Relaxed structures from a DFT study of Zn on Al's site near the interface of amorphous Al2O3 on amorphous InGaZn4O7

They can include metastable forms and reference structures, such as a clean host or a free molecule. Learned potentials proposed many of the starting structures, and made any amorphous part.

A periodic cell (Al103Ga22In22O310Zn89, charge -1), relaxed in HSE06:
546
Lattice="11 11 0 -11 11 0 0 0 25.5228" pbc="T T T"
Zn 3.575 4.393 0.042
Al -7.381 12.341 0.041
Al 3.617 12.345 0.028
Zn 3.566 15.389 0.033
Zn 0.554 1.331 0.191
O -2.438 7.759 0.166
Zn 0.556 12.34 0.187
O -5.477 14.889 0.169
O 5.515 14.879 0.16
O -2.438 18.761 0.164
Al -0.311 4.587 0.335
Al -0.31 15.586 0.327
Zn 2.241 6.979 0.365
Zn -0.481 7.909 0.424
Zn -5.911 8.634 0.362
Zn 5.088 8.634 0.358
Zn 2.238 17.974 0.362
Zn -0.483 18.908 0.422
Ga -4.354 11.497 0.496
Ga 6.643 11.497 0.49
O -3.997 9.728 0.563
O 7.002 9.729 0.561
In -3.425 5.825 0.658
In -3.427 16.824 0.66
O -7.799 8.837 0.768
O 3.201 8.844 0.765
O 2.997 5.615 1.424
O -4.99 7.202 1.411
O 6.009 7.202 1.411
Zn -2.378 13.29 1.42
Zn 8.62 13.287 1.42
O 2.996 16.611 1.419
O -7.034 12.854 1.697
O 3.955 12.861 1.686
O -0.565 1.55 1.832
O -0.564 12.553 1.827
O -3.226 3.976 2.056
O -0.132 4.481 2.119
O 0.87 7.604 2.092
In -3.252 8.452 2.101
In 7.749 8.452 2.098
O -4.128 12.358 2.102
O 6.866 12.36 2.096
O -3.225 14.975 2.061
O -0.129 15.478 2.11
O 0.869 18.602 2.091
In -5.278 14.194 2.265
In 5.719 14.196 2.255
Zn 4.465 6.523 2.377
Zn 4.461 17.526 2.372
O -2.35 6.584 2.543
O -2.352 17.583 2.542
Zn 1.365 5.705 2.571
Zn -8.632 8.904 2.612
Zn 2.369 8.909 2.608
Zn 1.363 16.702 2.568
Zn -0.263 10.893 2.803
Zn 10.742 10.891 2.808
O -1.463 9.364 2.931
O -1.46 20.362 2.931
O -9.309 10.685 3.022
O 1.686 10.689 3.014
Ga 3.053 11.961 3.044
Ga -7.942 11.958 3.053
Zn 0.339 2.792 3.152
Zn 0.336 13.794 3.152
O 4.871 4.872 3.306
O 4.873 15.877 3.298
Zn -0.51 7.703 3.539
Zn -0.507 18.704 3.541
In -2.057 4.823 3.63
O -7.205 7.914 3.617
O 3.795 7.915 3.614
O -4.047 9.581 3.622
O 6.957 9.582 3.617
In -2.06 15.825 3.635
O 2.184 2.452 3.79
O -6.592 11.014 3.845
O 4.402 11.018 3.837
Zn 6.302 11.645 3.847
O 2.181 13.453 3.788
Zn -4.689 11.645 3.854
O 5.547 13.549 4.35
O 1.963 5.465 4.441
Zn -5.713 8.943 4.439
Zn 5.294 8.934 4.431
O -5.445 13.542 4.362
O 1.962 16.464 4.439
In 3.437 3.861 4.643
Ga -2.365 10.007 4.576
Ga 8.637 10.009 4.573
In 3.442 14.858 4.629
O -0.789 3.387 4.684
O -0.789 14.395 4.683
Zn -5.246 5.715 4.826
O -0.735 11.157 4.78
O 10.274 11.152 4.783
Zn -5.243 16.711 4.834
O 0.911 8.37 4.866
O 0.915 19.369 4.868
O -1.032 6.288 5.008
O -1.034 17.296 5.011
Zn 2.603 7.323 5.073
Zn 2.605 18.316 5.076
O -3.42 5.019 5.271
Zn -10.021 10.302 5.279
Zn 0.966 10.304 5.279
O 7.673 11.427 5.336
O -3.416 16.018 5.281
O -3.331 11.415 5.354
O 6.342 7.366 5.548
O -4.661 7.366 5.555
In 0.392 4.824 5.73
O -2.075 8.608 5.733
Zn -6.733 11.474 5.729
Zn 4.252 11.457 5.727
In 0.391 15.83 5.731
O -2.075 19.618 5.74
Ga -2.885 6.857 5.893
Zn -1.581 12.542 5.936
Zn 9.424 12.55 5.921
Ga -2.885 17.864 5.897
O -6.353 15.636 6.087
O 4.641 15.64 6.077
O -5.907 9.742 6.2
O 5.107 9.744 6.182
O -8.583 11.227 6.208
O 2.403 11.225 6.207
In -4.55 14.218 6.187
In 6.445 14.216 6.175
In -0.278 7.913 6.597
In -0.278 18.92 6.602
O 1.822 3.586 6.66
O 1.81 14.592 6.669
O 3.239 7.745 6.841
O 3.246 18.736 6.844
Zn -4.363 10.805 6.92
Zn 6.639 10.818 6.901
Zn 1.531 1.666 7.038
O -5.623 12.458 7.022
O 5.369 12.46 7.007
Zn 1.531 12.669 7.042
O -2.812 13.451 7.147
O 8.19 13.455 7.132
Zn -5.666 8.135 7.235
Zn 5.322 8.149 7.234
O 0.566 6.152 7.41
O 0.698 9.5 7.432
Zn -8.215 9.593 7.45
O 0.565 17.157 7.419
O 0.73 20.489 7.44
Zn 2.744 9.588 7.468
O -0.292 1.47 7.582
O -0.295 12.481 7.591
O -2.247 6.924 7.707
O -2.245 17.935 7.712
Zn 4.698 5.125 7.977
Zn 4.689 16.118 7.965
Zn 2.337 6.782 8.229
O 6.259 15.045 8.178
O -4.732 15.052 8.19
Zn 2.331 17.793 8.233
O 6.771 9.666 8.44
Zn -1.285 2.86 8.541
Ga 1.984 3.84 8.521
O -5.396 6.757 8.534
O 5.618 6.768 8.524
O -4.22 9.64 8.452
Ga 1.979 14.844 8.526
Zn -6.751 12.191 8.587
Zn 4.244 12.182 8.576
Zn -1.287 13.864 8.553
Zn 0.051 21.836 8.643
Zn 0.037 10.843 8.651
Zn -3.691 5.629 8.841
Zn -3.992 13.383 8.816
Zn 7.008 13.374 8.795
Zn -3.677 16.641 8.837
O -7.149 10.305 8.923
O 3.826 10.307 8.911
O -8.435 13.123 8.889
O 2.565 13.128 8.88
Zn -0.745 5.719 8.956
Zn -0.735 16.721 8.972
O 3.122 5.13 9.101
In -2.648 8.512 9.146
In 8.329 8.536 9.138
O 3.121 16.135 9.105
O -2.208 4.472 9.331
O -2.2 15.474 9.338
O 0.394 3.997 9.391
O 0.41 15.012 9.43
O -1.496 10.141 9.7
O 9.523 10.134 9.69
O 2.332 7.771 9.822
O 2.365 18.752 9.849
O -5.302 12.414 9.935
O 5.699 12.417 9.92
Zn -5.282 10.245 10.094
Zn 5.708 10.256 10.096
O 8.573 13.049 10.069
O -2.422 13.052 10.089
O -0.551 7.137 10.249
O -9.81 10.967 10.245
O 1.172 10.979 10.248
O -0.525 18.133 10.27
O -3.456 7.088 10.401
Zn -5.461 7.279 10.399
Zn 5.544 7.279 10.397
O -3.437 18.097 10.399
In -8.136 9.619 10.694
In 2.856 9.615 10.703
Ga -2.429 11.38 10.835
Ga 8.585 11.382 10.824
In -8.844 12.694 10.981
In 2.152 12.7 10.97
Ga -2.572 3.679 11.104
Ga 1.095 7.266 11.055
Ga -2.564 14.688 11.117
Ga 1.11 18.271 11.07
O -6.224 8.845 11.242
O 4.779 8.854 11.207
Zn 3.48 16.118 11.236
Zn 3.484 5.119 11.275
O 6.612 14.913 11.339
Zn 0.405 4.385 11.36
Zn -0.207 9.979 11.405
O -3.825 10.409 11.386
O 7.205 10.379 11.354
Ga -5.588 13.481 11.4
Ga 5.406 13.494 11.374
O -4.379 14.893 11.365
Zn 0.426 15.399 11.401
Zn -0.201 20.975 11.402
O -7.29 14.184 11.473
O 3.704 14.2 11.452
Zn -2.011 6.95 11.724
Zn -2.001 17.966 11.726
O -1.397 4.931 11.833
O -7.505 11.32 11.821
O 3.52 11.346 11.762
O -1.384 15.94 11.835
O -6.042 6.149 11.949
O 4.981 6.152 11.919
O 1.69 5.742 11.991
O 1.196 8.818 12.022
O 1.224 19.823 12.044
O 1.722 16.777 12.053
O 0.738 2.656 12.152
O -1.204 11.427 12.185
O 9.819 11.445 12.159
O 0.732 13.649 12.158
O -1.61 8.648 12.625
O -1.563 19.665 12.634
Zn -4.521 5.295 12.787
Zn -4.528 16.316 12.79
O -2.536 2.633 12.876
O -2.525 13.652 12.909
Zn -6.254 7.854 12.985
Zn 4.728 7.913 12.994
Zn -3.247 9.594 13.04
Zn 7.756 9.577 13.021
Ga -0.802 1.988 13.132
O -5.364 12.644 13.138
O 5.646 12.674 13.105
Ga -0.806 12.976 13.128
Al -6.87 11.539 13.422
Al 4.154 11.543 13.374
O -2.991 6.233 13.613
O -2.975 17.239 13.611
Zn 0 8.591 13.693
Zn 0.041 19.592 13.694
Zn -1.307 5.291 13.786
O 3.04 7.441 13.751
Zn -1.315 16.302 13.791
O 3.024 18.539 13.891
Al 2.019 6.072 14.021
Al 2.021 17.079 14.049
O -4.649 8.325 14.116
O 6.414 8.329 14.085
Ga -3.88 13.435 14.127
Ga 7.128 13.418 14.112
Zn 4.321 14.249 14.096
Zn -6.683 14.254 14.118
Zn 1.577 2.693 14.155
O 2.727 4.417 14.224
O 0.215 6.654 14.205
O 4.393 10.029 14.207
O 3.19 12.669 14.223
Zn 1.571 13.696 14.16
O 2.745 15.442 14.241
O 0.246 17.689 14.236
O -6.766 9.987 14.34
O -7.806 12.655 14.294
O -4.804 15.079 14.346
O 0.209 1.24 14.418
O -0.479 3.715 14.394
O -0.414 14.791 14.395
O 6.197 15.069 14.351
O 0.146 12.321 14.492
O -3.8 10.644 14.623
O 7.264 10.66 14.603
O 1.049 9.645 14.865
O 1.252 20.633 14.853
Al -3.412 7.313 14.972
Al -8.134 8.925 14.954
Zn 2.837 8.928 14.967
Al -3.401 18.316 14.976
Al 5.827 9.772 15.216
Al -5.211 9.754 15.261
Al -10.619 11.008 15.569
Al 0.308 11.033 15.593
O -1.945 7.842 15.837
O -3.232 12.894 15.792
O 7.808 12.9 15.773
O -1.915 18.815 15.843
O 4.351 5.686 16.023
O 1.806 5.997 15.962
Al 0.189 6.725 16.034
O 9.73 10.429 15.981
O -1.338 10.462 16.03
Al -2.925 11.185 16.023
Al 8.143 11.192 15.99
O 4.356 16.692 16.023
O 1.831 17.023 16
Al -0.239 3.788 16.109
Al -0.225 14.79 16.113
Al -5.104 15.785 16.065
Al 5.905 15.778 16.063
Al 0.188 17.726 16.058
Al 2.951 4.473 16.15
O -4.169 6.377 16.234
O -6.393 14.241 16.167
O 4.587 14.239 16.169
Al 2.971 15.442 16.153
O -4.176 17.384 16.228
O 1.493 3.269 16.261
O 1.508 14.269 16.273
O -0.904 5.43 16.573
O -7.807 8.421 16.599
O -5.676 11.161 16.568
O 5.343 11.168 16.552
O -0.882 16.432 16.606
O 3.286 8.318 16.739
O -4.649 8.899 16.712
O 6.411 8.913 16.683
O -3.608 4.16 16.996
Al -1.245 8.971 16.971
O -3.606 15.171 16.992
Al -1.258 19.966 16.976
O 0.334 8.164 17.102
O -10.077 11.553 17.067
O 0.873 11.572 17.092
Al -6.153 12.787 17.122
Al 4.841 12.775 17.118
O 0.343 19.199 17.082
O -1.157 13.905 17.246
O -1.147 2.888 17.25
Al 3.532 6.544 17.412
Al 3.509 17.494 17.411
Al 1.626 2.018 17.53
Al -2.448 5.372 17.539
Al 1.619 13.012 17.542
Al 7.965 13.538 17.529
Al -3.04 13.554 17.534
Al -2.441 16.371 17.547
O 7.742 11.028 17.734
Al -4.578 7.455 17.797
Al 6.423 7.463 17.784
Al 1.946 8.604 17.846
O -3.303 11.013 17.767
Al 1.931 19.657 17.836
O 3.07 4.738 17.931
O -7.711 12.542 17.949
O 3.282 12.526 17.945
O 3.07 15.736 17.939
Al -4.941 10.238 17.99
Al 6.084 10.24 17.953
O -4.833 13.345 18.225
O 6.166 13.337 18.214
O -5.975 6.557 18.44
O 5.039 6.558 18.453
O -3.221 6.596 18.57
O -3.214 17.604 18.566
O 2.428 18.205 18.635
O 2.386 7.142 18.669
O -1.521 9.432 18.675
O -1.52 20.433 18.672
O -8.786 10.039 18.849
O 2.188 10.014 18.842
O 1.094 2.948 18.927
O 1.096 13.957 18.934
Al -0.797 3.081 19.102
O -1.824 4.583 19.099
O -5.024 8.816 19.089
O 5.991 8.825 19.068
O -2.202 12.898 19.081
O 8.795 12.906 19.093
Al -0.802 14.079 19.099
O -1.833 15.579 19.107
Al -2.073 11.136 19.234
Al 8.936 11.144 19.237
Al 3.312 11.31 19.233
O -5.927 11.128 19.334
O 5.075 11.119 19.308
Al -7.682 11.351 19.256
Al 2.51 4.199 19.476
Al 2.508 15.192 19.489
Al -5.271 14.105 19.733
Al 5.738 14.104 19.72
O -4.548 4.694 20.063
O 1.138 5.273 20.105
Al -2.816 5.626 20.15
Al -5.808 5.935 20.082
Al 5.19 5.932 20.088
Al -1.001 8.509 20.069
O -7.067 14.111 20.108
O 3.945 14.121 20.107
O -4.548 15.693 20.07
O 1.138 16.302 20.078
Al -2.823 16.632 20.15
Al -0.997 19.51 20.067
O 0.72 8.403 20.194
O 0.729 19.412 20.159
O -0.332 11.248 20.272
O 10.67 11.245 20.266
Al 2.029 17.963 20.339
Al 2.013 6.949 20.359
Al -9.822 10.145 20.426
Al 1.17 10.139 20.424
O -1.684 7.007 20.469
O -1.67 18.003 20.467
Al -5.958 8.645 20.579
Al 5.047 8.641 20.559
O -3.248 10.819 20.567
O 7.754 10.814 20.557
O 3.572 16.585 20.642
O 3.579 5.569 20.659
Al 6.095 11.34 20.825
O -8.563 11.426 20.796
O 2.446 11.408 20.782
O -0.465 3.013 20.946
Al -4.902 11.35 20.857
O -0.472 14.028 20.942
O -7.685 8.337 20.986
O 3.323 8.328 20.985
O 5.899 13.059 21.138
O -5.147 7.158 21.198
O 5.86 7.161 21.193
O -5.114 13.068 21.155
Al 0.585 4.325 21.441
Al 0.567 15.359 21.42
O 5.306 9.989 21.649
O -1.485 20.19 21.648
Al -0.256 1.414 21.672
O -1.488 9.188 21.654
O -5.699 9.991 21.664
Al -0.257 12.427 21.665
Al 4.258 13.629 21.84
Al -6.771 13.639 21.852
O -2.616 5.542 22.025
O 2.186 14.765 22.039
O -2.627 16.552 22.024
O 2.206 3.736 22.067
O 1.839 17.641 22.141
O 1.846 6.631 22.154
Al -1.973 7.294 22.192
Al -2.593 10.495 22.229
Al 8.399 10.488 22.226
Al -1.972 18.298 22.188
O -10.058 10.08 22.363
O 0.943 10.083 22.369
Al 3.291 5.33 22.517
O -1.763 12.133 22.531
O 9.233 12.125 22.525
Al 3.282 16.332 22.505
Al -8.657 11.321 22.587
Al 2.347 11.319 22.573
Al 2.991 8.062 22.749
Al -8.018 8.063 22.75
O -7.051 12.15 22.779
O 3.956 12.148 22.765
O -6.285 15.075 22.831
O 4.715 15.075 22.817
O 1.058 1.614 22.945
O 1.07 12.623 22.922
O -0.203 4.796 22.971
O -3.366 7.921 23.016
O 7.636 7.933 23.009
O -4.161 11.326 23.004
O 6.841 11.318 23.007
O -0.215 15.816 22.959
Al -5.025 7.211 23.085
Al 5.98 7.214 23.08
O -6.787 6.82 23.167
O 4.22 6.819 23.172
Al -2.038 4.578 23.341
O -0.56 7.487 23.268
Al -2.045 15.589 23.339
O -0.562 18.493 23.268
Al -0.387 9.305 23.364
Al -5.933 10.57 23.383
Al 5.072 10.568 23.372
O -3.44 14.382 23.402
O 7.559 14.376 23.401
Al -0.387 20.309 23.366
O -7.744 9.844 23.483
O 3.262 9.844 23.476
Al -3.1 12.662 23.55
Al 7.9 12.655 23.549
Al 0.821 17.356 23.649
Al 0.825 6.353 23.656
Al 1.646 3.263 23.787
Al 1.644 14.265 23.762
O -2.037 9.945 23.893
O 8.965 9.946 23.891
Al -4.954 15.216 24.004
Al 6.043 15.212 23.999
O 2.28 5.087 24.095
O -5.246 8.865 24.082
O 5.755 8.866 24.078
O 2.277 16.089 24.083
O -4.465 5.872 24.215
O 1.943 7.868 24.216
O -4.456 16.876 24.212
O 1.938 18.867 24.216
Al -3.301 8.888 24.547
Al 7.699 8.891 24.546
O -7.987 13.734 24.779
O 3.01 13.735 24.757
Al -8.881 9.569 24.997
Al 2.119 9.571 24.99
O 0.393 3.161 25.109
O -1.921 4.743 25.12
O 0.298 9.532 25.075
O -5.953 11.408 25.082
O 5.046 11.412 25.073
O 0.39 14.164 25.088
O -1.922 15.745 25.12
O 0.298 20.536 25.076
O -2.984 12.476 25.272
O 8.02 12.472 25.271
O 0.345 6.154 25.421
O 0.345 17.154 25.416
O -8.825 11.316 25.495
O 2.172 11.321 25.482
